Relaxed structures from a DFT study of Al substituting for Sc at the coincidence interface of Al3Sc(111) with Ru(0001)

They can include metastable forms and reference structures, such as a clean host or a free molecule. Learned potentials proposed many of the starting structures, and made any amorphous part.

A slab (Al55Ru52Sc17), relaxed in r2SCAN with the first 25 atoms held:
124
Lattice="8.6688 5.0049 0 -8.6688 5.0049 0 0 0 33.41" pbc="T T F"
Ru -1.451 5.388 12.631
Ru 0.715 7.212 12.631
Ru -1.948 8.176 12.631
Ru -0.724 2.643 12.686
Ru -3.372 3.462 12.69
Ru 3.98 3.913 12.686
Ru -5.941 4.21 12.686
Ru 1.166 4.573 12.726
Ru 6.014 5.797 12.69
Ru -3.962 6.317 12.726
Ru 3.343 6.512 12.69
Ru 0.112 9.886 12.726
Ru 1.995 1.92 12.762
Al 3.46 2.649 14.802
Al -2.259 2.723 14.794
Al 0.631 2.825 14.802
Al 4.817 5.203 14.794
Al -6.775 5.292 14.802
Al 3.427 7.845 14.794
Al -0.731 5.261 14.937
Al -2.418 7.616 14.937
Al 0.465 7.899 14.937
Sc -3.725 5.145 14.993
Sc 7.647 5.262 14.993
Sc 2.063 5.365 14.993
Ru -1.111 1.146 6.503
Ru 3.548 2.308 6.502
Ru 0.882 3.063 6.501
Ru -1.789 3.835 6.504
Ru 5.547 4.231 6.504
Ru -4.45 4.615 6.504
Ru 2.883 4.992 6.504
Ru -7.11 5.382 6.5
Ru 0.207 5.763 6.5
Ru -2.446 6.548 6.5
Ru 4.885 6.921 6.505
Ru 2.226 7.691 6.505
Ru -0.44 8.453 6.5
Ru 1.996 1.917 8.514
Ru -0.673 2.674 8.518
Ru -3.346 3.463 8.524
Ru 3.986 3.849 8.519
Ru -5.994 4.233 8.518
Ru 1.317 4.597 8.515
Ru -1.353 5.377 8.508
Ru 6.005 5.769 8.523
Ru -4.012 6.169 8.516
Ru 3.328 6.527 8.523
Ru 0.674 7.295 8.507
Ru -2.001 8.094 8.507
Ru 0.014 9.999 8.514
Ru -1.085 1.122 10.613
Ru 3.532 2.323 10.617
Ru 0.875 3.049 10.616
Ru -1.798 3.832 10.609
Ru 5.547 4.246 10.609
Ru -4.444 4.657 10.614
Ru 2.841 4.984 10.613
Ru -7.094 5.389 10.616
Ru 0.193 5.745 10.582
Ru -2.459 6.573 10.581
Ru 4.884 6.924 10.595
Ru 2.233 7.689 10.608
Ru -0.419 8.456 10.58
Al 0.555 1.097 17.281
Al -3.777 3.568 17.307
Sc -0.879 3.573 17.296
Al 2 3.585 17.277
Sc 4.861 3.589 17.297
Al -5.236 6.093 17.281
Al -2.32 6.082 17.313
Al 0.549 6.119 17.318
Al 3.456 6.113 17.308
Al 6.308 6.099 17.305
Al -0.914 8.58 17.317
Sc 2.005 8.617 17.322
Sc 1.995 1.927 19.648
Al -0.892 1.93 19.666
Al -5.233 4.427 19.688
Al -2.332 4.42 19.676
Al 0.551 4.43 19.664
Al 3.442 4.429 19.667
Al 6.319 4.42 19.677
Al -3.788 6.931 19.665
Sc -0.897 6.931 19.666
Al 1.994 6.944 19.699
Sc 4.887 6.929 19.657
Al 0.549 9.435 19.686
Al -2.347 2.769 22.034
Al 0.546 2.753 22.029
Al 3.441 2.753 22.031
Sc 1.993 5.235 22.024
Sc -3.759 5.281 22.025
Al -0.887 5.266 22.036
Al 4.871 5.266 22.036
Sc 7.743 5.283 22.024
Al -2.335 7.776 22.035
Al -6.676 5.238 22.085
Al 0.572 7.784 22.089
Al 3.417 7.78 22.088
Al 0.55 1.058 24.423
Al -3.821 3.621 24.421
Sc -0.9 3.6 24.367
Al 1.991 3.649 24.429
Sc 4.88 3.601 24.369
Al -5.237 6.067 24.422
Al -2.385 6.077 24.433
Al 0.575 6.124 24.422
Al 3.408 6.123 24.42
Al 6.365 6.078 24.43
Al -0.863 8.628 24.422
Al 1.992 8.609 24.479
Sc 1.99 1.985 26.727
Sc -0.938 6.924 26.728
Sc 4.918 6.923 26.726
Al -5.238 4.44 26.833
Al 1.989 6.951 26.836
Al 0.549 9.446 26.832
Al -0.881 1.922 26.874
Al -2.37 4.439 26.867
Al 6.35 4.439 26.874
Al 0.555 4.467 26.868
Al 3.419 4.467 26.861
Al -3.804 6.922 26.873

A slab (Al54Ru52Sc18), relaxed in r2SCAN with the first 25 atoms held:
124
Lattice="8.6688 5.0049 0 -8.6688 5.0049 0 0 0 33.41" pbc="T T F"
Ru -1.451 5.388 12.631
Ru 0.715 7.212 12.631
Ru -1.948 8.176 12.631
Ru -0.724 2.643 12.686
Ru -3.372 3.462 12.69
Ru 3.98 3.913 12.686
Ru -5.941 4.21 12.686
Ru 1.166 4.573 12.726
Ru 6.014 5.797 12.69
Ru -3.962 6.317 12.726
Ru 3.343 6.512 12.69
Ru 0.112 9.886 12.726
Ru 1.995 1.92 12.762
Al 3.46 2.649 14.802
Al -2.259 2.723 14.794
Al 0.631 2.825 14.802
Al 4.817 5.203 14.794
Al -6.775 5.292 14.802
Al 3.427 7.845 14.794
Al -0.731 5.261 14.937
Al -2.418 7.616 14.937
Al 0.465 7.899 14.937
Sc -3.725 5.145 14.993
Sc 7.647 5.262 14.993
Sc 2.063 5.365 14.993
Ru -1.111 1.146 6.503
Ru 3.547 2.308 6.502
Ru 0.882 3.063 6.501
Ru -1.789 3.835 6.504
Ru 5.547 4.231 6.504
Ru -4.45 4.615 6.504
Ru 2.883 4.991 6.504
Ru -7.11 5.382 6.501
Ru 0.206 5.763 6.5
Ru -2.447 6.547 6.5
Ru 4.885 6.921 6.505
Ru 2.225 7.691 6.505
Ru -0.441 8.453 6.5
Ru 1.996 1.917 8.514
Ru -0.673 2.674 8.518
Ru -3.346 3.463 8.524
Ru 3.986 3.849 8.519
Ru -5.995 4.233 8.518
Ru 1.317 4.597 8.515
Ru -1.354 5.377 8.508
Ru 6.005 5.769 8.523
Ru -4.012 6.169 8.516
Ru 3.327 6.527 8.523
Ru 0.673 7.295 8.507
Ru -2.001 8.093 8.507
Ru 0.013 9.999 8.515
Ru -1.085 1.122 10.612
Ru 3.532 2.323 10.616
Ru 0.874 3.05 10.616
Ru -1.798 3.832 10.609
Ru 5.547 4.246 10.61
Ru -4.445 4.656 10.614
Ru 2.841 4.984 10.613
Ru -7.094 5.389 10.616
Ru 0.193 5.745 10.581
Ru -2.46 6.573 10.581
Ru 4.883 6.924 10.595
Ru 2.233 7.689 10.608
Ru -0.419 8.456 10.58
Al 0.551 1.097 17.284
Al -3.779 3.568 17.308
Sc -0.882 3.572 17.297
Al 1.998 3.585 17.284
Sc 4.859 3.588 17.297
Al -5.237 6.094 17.285
Al -2.321 6.083 17.32
Al 0.548 6.117 17.32
Al 3.453 6.112 17.31
Al 6.306 6.099 17.311
Al -0.917 8.583 17.32
Sc 2.002 8.618 17.297
Al -0.897 1.929 19.673
Sc 1.992 1.925 19.652
Al -5.236 4.426 19.674
Al -2.333 4.421 19.683
Al 0.548 4.427 19.671
Al 3.438 4.426 19.673
Al 6.315 4.421 19.683
Al -3.789 6.931 19.671
Sc -0.898 6.93 19.67
Al 1.992 6.944 19.683
Sc 4.881 6.93 19.66
Al 0.545 9.434 19.671
Al -2.344 2.762 22.039
Al 0.546 2.762 22.035
Al 3.434 2.762 22.035
Al -6.68 5.265 22.038
Sc -3.791 5.265 22.043
Al -0.9 5.264 22.042
Sc 1.99 5.265 22.044
Al 4.878 5.264 22.042
Sc 7.768 5.267 22.044
Al -2.345 7.767 22.04
Al 0.546 7.768 22.04
Al 3.435 7.768 22.039
Al 0.518 1.082 24.443
Al -3.792 3.628 24.44
Sc -0.902 3.598 24.378
Al 1.987 3.628 24.438
Sc 4.875 3.599 24.378
Al -5.214 6.088 24.442
Al -2.374 6.086 24.445
Al 0.568 6.087 24.445
Al 3.407 6.087 24.444
Al 6.345 6.087 24.443
Al -0.903 8.637 24.442
Sc 1.987 8.605 24.378
Sc 1.985 1.937 26.726
Sc -0.905 6.942 26.727
Sc 4.874 6.942 26.727
Al -0.905 1.906 26.895
Al -5.213 4.454 26.897
Al -2.374 4.453 26.892
Al 0.565 4.454 26.897
Al 3.404 4.454 26.892
Al 6.344 4.453 26.898
Al -3.793 6.911 26.896
Al 1.985 6.913 26.898
Al 0.514 9.459 26.892
